Relaxed surfaces of Ba2La2MgTi3O12 (R-3)

Miller indices refer to the conventional cell with roughly a = 5.6 Å, c = 27.5 Å. A slab's termination, or an adsorbate's site, needn't be the most stable one. Unless it was free, the lattice is the bulk crystal's, which may come from another functional.

A (10-17) slab (8 Ba, 8 La, 4 Mg, 48 O and 12 Ti atoms), relaxed in r2SCAN with the first 28 atoms held:
80
Lattice="5.6386 0 0 -2.8193 14.5602 0 0 0 27.9536" pbc="T T F"
O 4.313 4.678 11.948
Mg 0 3.096 12.088
O 1.325 1.515 12.228
O 0.109 8.978 12.476
Ba 2.819 9.03 12.474
O 3.979 1.967 12.588
Ti 2.819 0.459 12.789
O -1.388 13.566 13.125
La 0 6.343 13.236
O 2.485 6.25 13.199
O 1.497 13.714 13.243
Ti 2.819 12.287 13.608
La 2.819 3.671 13.98
O 0.334 3.764 14.017
O -1.497 10.86 13.973
O 1.388 11.008 14.091
Ti 0 9.555 14.427
O -1.16 8.047 14.629
Ba 0 0.984 14.743
O 2.71 1.035 14.74
O 1.494 8.499 14.989
Mg 2.819 6.917 15.128
O 4.145 5.336 15.268
O 2.929 12.8 15.517
Ba 0 12.851 15.514
O 1.16 5.788 15.628
Ti 0 4.28 15.829
O 4.251 2.827 16.165
O 0.357 3.224 7.585
O 3.11 10.436 7.939
La -0.135 10.564 8.304
O 3.93 0.957 8.411
Ti -0.102 1.808 8.482
O -0.053 8.148 8.614
Ba 2.798 7.889 8.704
O 1.352 12.398 9.139
Mg -0.005 13.984 9.072
O 1.269 0.751 9.154
Ba 0.013 5.145 9.241
O -1.401 12.485 9.406
O 2.963 5.119 9.503
Ti 2.774 11.265 9.557
O -0.445 2.628 10.125
O 1.433 9.835 10.074
La 2.797 2.465 10.235
O -1.323 9.868 10.229
Ti -0.019 8.382 10.558
O 1.337 7.047 10.85
O 4.222 7.193 10.973
La 2.845 14.259 11.019
O 0.372 14.5 10.987
Ti 2.828 5.642 11.301
O 1.631 4.205 11.605
Ba 0.005 11.689 11.73
O 2.738 11.873 11.664
O -0.331 10.1 16.224
La 2.819 10.307 16.326
O 1.464 2.995 16.359
Ti 2.855 1.592 16.663
O 4.136 0.139 16.964
La 0.073 7.611 16.953
O 1.41 0.22 17.142
O 3.218 7.387 17.062
Ti 2.891 13.362 17.629
O -0.224 4.917 17.806
O 1.458 12.086 17.784
Ba 2.76 4.778 17.892
O -1.302 12.24 18.044
O 1.552 9.253 18.101
Mg 0.028 10.626 18.134
O 2.918 1.881 18.56
O -1.381 9.273 18.616
Ba 0.062 2.21 18.734
Ti 2.943 8.045 18.728
La 0.166 14.031 18.925
O 1.324 6.802 19.082
O 2.53 14.149 19.259
Ti -0.058 5.68 19.531
O 3.984 6.617 19.605
O 0.295 4.219 20.385

A (01-18) slab (8 Ba, 8 La, 4 Mg, 48 O and 12 Ti atoms), relaxed in r2SCAN:
80
Lattice="5.6386 0 0 0 15.8664 0 0 0 26.8968" pbc="T T F"
O 4.367 7.758 8.072
O 1.787 3.521 8.189
O 1.613 11.854 8.29
O 3.666 15.606 8.315
Ba 2.954 5.746 9.001
Ba 2.906 9.761 9.021
O 5.425 1.897 9.173
O 0.117 5.652 9.186
La 2.971 1.682 9.285
Ti 0.374 3.719 9.256
La 2.804 13.768 9.315
Mg 5.451 15.674 9.304
Ti 5.533 7.768 9.375
O 0.089 9.717 9.428
Ti 0.24 11.775 9.462
O 0.161 13.691 9.488
O 4.029 11.817 10.196
O 1.714 7.711 10.364
O 1.643 15.8 10.435
O 4.047 3.791 10.489
O 1.327 3.675 10.802
O 4.476 7.722 10.852
O 4.347 15.542 10.961
O 1.081 11.655 11.071
O 2.651 13.722 11.945
O 2.875 1.79 12.007
Ti 2.945 3.767 11.995
Ti 2.743 7.75 12.029
Mg 2.871 11.682 12.023
Ti 2.766 15.631 12.001
Ba 0.02 1.754 12.073
Ba 0.043 5.714 12.059
O 2.78 5.739 12.09
O 3.069 9.639 12.076
La 5.575 9.765 12.11
La 5.613 13.736 12.102
O 1.227 7.951 13.121
O 4.556 11.782 13.216
O 4.31 3.812 13.318
O 1.281 15.598 13.3
O 1.538 3.783 13.596
O 4.148 15.568 13.578
O 3.902 7.599 13.681
O 1.592 11.43 13.775
Ba 2.799 1.76 14.824
La 2.845 5.645 14.795
La 2.883 9.615 14.787
O 5.389 9.742 14.82
O 0.04 13.642 14.806
Ba 2.776 13.667 14.837
O 5.583 1.724 14.89
Ti 0.053 3.75 14.895
Mg 5.587 7.699 14.874
Ti 0.076 11.63 14.868
Ti 5.513 15.613 14.901
O 0.168 5.658 14.951
O 1.738 7.726 15.826
O 4.111 3.838 15.936
O 3.982 11.659 16.045
O 1.492 15.705 16.095
O 4.411 15.589 16.408
O 1.176 3.58 16.462
O 1.106 11.67 16.533
O 4.429 7.564 16.701
O 2.659 5.689 17.408
Ti 2.579 7.605 17.434
O 2.73 9.664 17.469
Ti 2.925 11.613 17.522
La 5.487 1.832 17.612
Mg 3.007 3.706 17.593
La 0.015 5.612 17.581
Ti 2.445 15.662 17.64
O 3.033 1.617 17.724
O 2.703 13.728 17.711
Ba 5.552 9.619 17.876
Ba 5.504 13.634 17.896
O 4.792 3.774 18.582
O 1.206 7.526 18.607
O 1.033 15.86 18.708
O 4.091 11.622 18.824

A (11-26) slab (10 Ba, 10 La, 5 Mg, 60 O and 15 Ti atoms), relaxed in r2SCAN:
100
Lattice="9.7664 0 0 3.2555 10.6756 0 0 0 29.0686" pbc="T T F"
O 8.564 0.078 7.763
Ti 3.451 10.636 8.824
O 1.385 1.378 9.108
Ba 8.199 5.959 9.118
O 3.591 6.365 9.118
La 6.72 0.649 9.304
O 9.363 8.966 9.289
O 7.595 3.191 9.357
O 4.229 9.052 9.397
Mg 3.238 1.586 9.844
Ti 4.925 7.158 9.877
O 6.764 7.966 9.932
O 4.878 2.74 10.073
O 4.381 0.088 10.202
Ba 11.496 7.91 10.215
O 8.89 0.238 10.298
O 10.424 5.144 10.333
O 5.899 5.415 10.271
La 9.627 2.745 10.626
Ti 6.385 3.591 10.733
Ti 8.143 9.025 10.679
Ba 3.268 4.652 11.398
O 8.968 7.247 11.539
O 7.051 1.868 11.568
O 8.185 4.539 11.633
O 4.316 7.375 11.59
O 2.611 1.777 11.696
O 9.649 9.898 11.844
La 4.887 9.978 11.797
Ti 9.774 5.59 12.048
Mg 8.151 0.215 12.224
O 7.05 9.305 12.477
O 9.856 1.312 12.568
O 11.428 6.603 12.585
O 12.49 9.222 12.627
La 4.901 1.164 12.663
O 5.537 3.821 12.686
O 10.66 3.853 12.69
Ba 6.562 6.526 12.737
Ti 1.621 2.155 13.389
Ti 3.205 7.565 13.426
La 9.696 8.49 13.779
Ba 8.113 3.136 13.946
O 2.169 0.401 14.01
O 3.27 3.058 14.021
O 4.006 5.814 14.008
O 9.068 5.869 13.959
O 7.617 0.312 14.164
O 4.738 8.405 14.253
Ti 4.883 4.101 14.534
Mg 6.511 9.438 14.534
O 8.283 10.472 14.816
O 11.916 7.889 14.905
O 6.496 5.143 15.047
O 10.465 2.332 15.11
O 5.76 2.387 15.061
Ba 1.654 5.065 15.123
O 7.597 7.8 15.058
La 3.325 10.386 15.29
Ti 6.561 0.636 15.643
Ti 8.145 6.046 15.679
Ba 3.204 1.675 16.332
O 8.873 4.348 16.379
O 4.229 4.38 16.383
La 4.865 7.037 16.406
O 10.298 9.655 16.441
O 8.105 1.598 16.484
O 9.677 6.889 16.5
O 5.972 9.572 16.592
Mg 11.382 7.986 16.845
Ti 9.759 2.611 17.021
O 3.373 8.979 17.225
La 8.135 8.898 17.271
O 1.581 3.662 17.435
O 7.155 6.424 17.373
O 5.45 0.826 17.478
O 0.799 0.954 17.53
O 2.716 6.333 17.501
Ba 6.498 3.549 17.671
Ti 3.381 4.61 18.335
La 9.905 5.456 18.442
Ti 4.879 9.852 18.389
O 9.109 3.057 18.736
O 3.868 2.786 18.797
O 10.642 7.963 18.771
Ba 8.037 0.291 18.853
O 5.386 8.113 18.867
O 4.889 5.461 18.996
O 3.002 0.235 19.136
Ti 4.842 1.043 19.192
Mg 6.529 6.615 19.225
O 2.171 5.01 19.712
O 8.793 9.825 19.672
La 3.046 7.552 19.765
O 3.658 9.91 19.78
O 6.175 1.836 19.95
Ba 1.567 2.242 19.951
O 8.381 6.823 19.961
Ti 9.571 8.241 20.245
O 10.968 8.123 21.306

A (11-20) slab (8 Ba, 8 La, 4 Mg, 48 O and 12 Ti atoms), relaxed in r2SCAN:
80
Lattice="9.6318 0 0 -3.3009 9.1916 0 0 0 27.034" pbc="T T F"
O 4.026 5.788 8.116
O 5.87 1.297 8.249
O -0.82 6.289 8.302
O 0.585 0.867 8.368
Ba 1.51 5.792 9.045
Ba 4.813 3.518 9.113
O 3.19 1.09 9.247
O 0.058 3.392 9.211
La 8.038 1.118 9.331
La -1.665 7.985 9.334
O 3.101 8.117 9.305
Ti 4.973 0.221 9.374
Ti 1.404 2.116 9.414
Mg -1.519 4.785 9.383
Ti 4.665 6.764 9.428
O 6.365 5.886 9.619
O 5.579 8.352 10.28
O 7.2 3.184 10.462
O 2.505 3.583 10.499
O 0.607 7.901 10.517
O 5.563 1.061 10.877
O 4.039 5.886 10.913
O 0.795 1.466 10.984
O -0.913 5.486 11.128
O -1.699 7.937 11.949
Ti 6.488 2.429 12.049
O 4.849 3.521 12.034
Ba 3.21 1.129 12.137
Ti 3.102 4.534 12.055
O 1.54 5.654 12.117
Ti -0.103 6.922 12.106
Ba 3.115 8.046 12.149
Mg 6.298 9.165 12.093
La -0.043 3.511 12.163
La 6.382 5.787 12.151
O 7.999 1.272 12.259
O 7.27 3.698 13.201
O 2.282 3.322 13.312
O 5.541 7.757 13.333
O 0.735 8.148 13.428
O 3.945 5.639 13.606
O 5.699 1.273 13.722
O -0.86 6.031 13.701
O 0.712 0.898 13.833
O -0.017 3.324 14.775
La 8.024 1.085 14.871
Ba 4.771 3.467 14.897
Mg -1.618 4.622 14.941
Ba 1.565 5.742 14.884
Ti 4.783 6.865 14.928
La -1.702 8.001 14.883
O 3.141 8.133 14.917
Ti 4.879 0.061 14.979
O 3.133 1.075 15
Ti 1.494 2.167 14.985
O 6.379 5.85 15.085
O 5.594 8.301 15.906
O 7.186 3.13 16.05
O 0.642 7.902 16.121
O 2.418 3.534 16.157
O 5.476 1.012 16.535
O 4.074 5.886 16.517
O 0.781 1.412 16.572
O -0.899 5.435 16.754
O -1.684 7.901 17.415
Ti 6.577 2.48 17.62
Ti 0.015 7.024 17.606
La -0.056 3.478 17.703
Ti 3.008 4.375 17.66
O 1.579 5.671 17.729
La 6.346 5.802 17.7
Mg 6.2 9.002 17.651
O 7.923 1.203 17.823
O 4.791 3.506 17.787
Ba 3.169 1.077 17.921
Ba 3.171 7.996 17.989
O 7.397 3.729 18.666
O 5.501 7.498 18.732
O 2.111 3.299 18.785
O 0.654 8 18.918

A (10-14) slab (12 Ba, 12 La, 6 Mg, 72 O and 18 Ti atoms), relaxed in r2SCAN:
120
Lattice="11.1609 0 0 0 11.2772 0 0 0 27.8079" pbc="T T F"
O 10.969 0.464 7.837
O 5.636 0.196 7.872
O 2.62 2.545 7.935
O 8.554 2.517 7.932
Ba 5.588 2.765 7.946
Ba 2.728 11.264 7.94
La 8.542 0.137 8.328
La 0.033 2.623 8.255
Ti 5.586 11.124 9.64
Ti 2.803 2.987 9.743
Ti 8.388 2.985 9.73
O 1.374 4.186 9.729
O 6.95 4.224 9.713
O 4.273 4.27 9.676
O 1.547 9.741 9.653
O 4.193 9.842 9.735
O 9.63 9.82 9.689
O 7.05 9.89 9.713
O 9.858 4.127 9.791
O 7.043 1.377 9.867
Mg 0.055 11.124 9.865
O 4.162 1.346 9.956
O 6.967 7.03 9.95
O 1.403 1.472 10.125
O 9.789 1.472 10.068
Mg 0.044 5.69 10.052
Ti 5.586 5.737 10.101
O 4.165 6.99 10.149
O 9.818 7.155 10.14
Ti 8.453 8.385 10.096
Ti 2.775 8.481 10.19
O 1.496 7.095 10.437
La 2.795 0.187 11.81
La 0.016 2.733 11.822
Ba 5.589 2.727 11.831
O 2.798 3.152 11.805
Ba 8.371 0.022 11.931
O 8.411 2.954 11.928
O 5.6 5.462 11.875
La 2.762 5.572 11.893
Ba 8.421 5.622 11.898
La 0.017 8.487 11.948
Ba 5.616 8.518 11.94
O 8.428 8.585 11.892
O 2.823 8.923 11.93
O 0.179 10.89 11.921
O 0.142 5.24 12.005
O 5.538 11.133 11.981
O 1.287 1.489 13.5
O 1.311 7.112 13.589
O 4.075 1.197 13.71
O 9.784 1.435 13.737
O 4.104 6.805 13.654
O 9.819 7.044 13.736
Ti 8.436 2.827 13.78
Ti 0.121 5.63 13.819
O 6.999 7.097 13.827
Ti 5.519 0.023 13.904
O 6.961 1.489 13.889
Mg 2.833 2.83 13.858
O 9.898 9.788 13.919
Ti 0.178 11.254 13.904
O 9.859 4.18 13.981
Ti 5.576 5.647 13.989
Mg 2.865 8.448 13.95
Ti 8.422 8.45 14.028
O 7.039 4.233 14.072
O 7.074 9.843 14.071
O 1.622 10.08 14.098
O 4.386 4.165 14.219
O 1.593 4.472 14.153
O 4.41 9.788 14.308
O 0.159 0.145 15.827
O 5.555 6.037 15.803
O 5.518 0.387 15.887
O 2.874 2.355 15.878
O 8.43 2.692 15.916
Ba 0.082 2.759 15.868
La 5.681 2.79 15.859
La 2.935 5.705 15.915
Ba 8.437 5.655 15.91
O 0.097 5.815 15.933
O 8.447 8.323 15.879
Ba 8.488 11.255 15.877
O 2.9 8.125 16.002
La 5.681 8.544 15.985
Ba 0.109 8.55 15.977
La 2.903 11.09 15.998
O 4.201 4.182 17.371
Ti 2.922 2.796 17.618
Ti 8.405 2.893 17.712
O 7.04 4.123 17.668
O 1.532 4.288 17.659
Ti 0.111 5.54 17.706
O 4.294 9.806 17.683
O 7.069 9.806 17.74
Mg 5.654 5.588 17.755
Mg 5.642 0.153 17.943
O 9.891 4.248 17.858
O 1.535 9.932 17.852
O 9.815 9.9 17.941
O 7.001 7.151 18.017
O 1.505 1.435 18.073
O 9.808 1.387 18.094
O 7.228 1.457 18.119
O 1.425 7.008 18.131
O 4.323 7.091 18.079
O 9.908 7.054 18.095
Ti 2.895 8.29 18.064
Ti 8.47 8.292 18.078
Ti 0.112 0.153 18.168
O 4.151 1.537 18.155
La 8.316 11.14 19.479
La 5.664 8.654 19.552
Ba 2.97 0.014 19.867
Ba 0.11 8.512 19.862
O 3.078 8.733 19.872
O 8.304 8.76 19.876
O 0.061 11.081 19.936
O 5.89 10.813 19.971
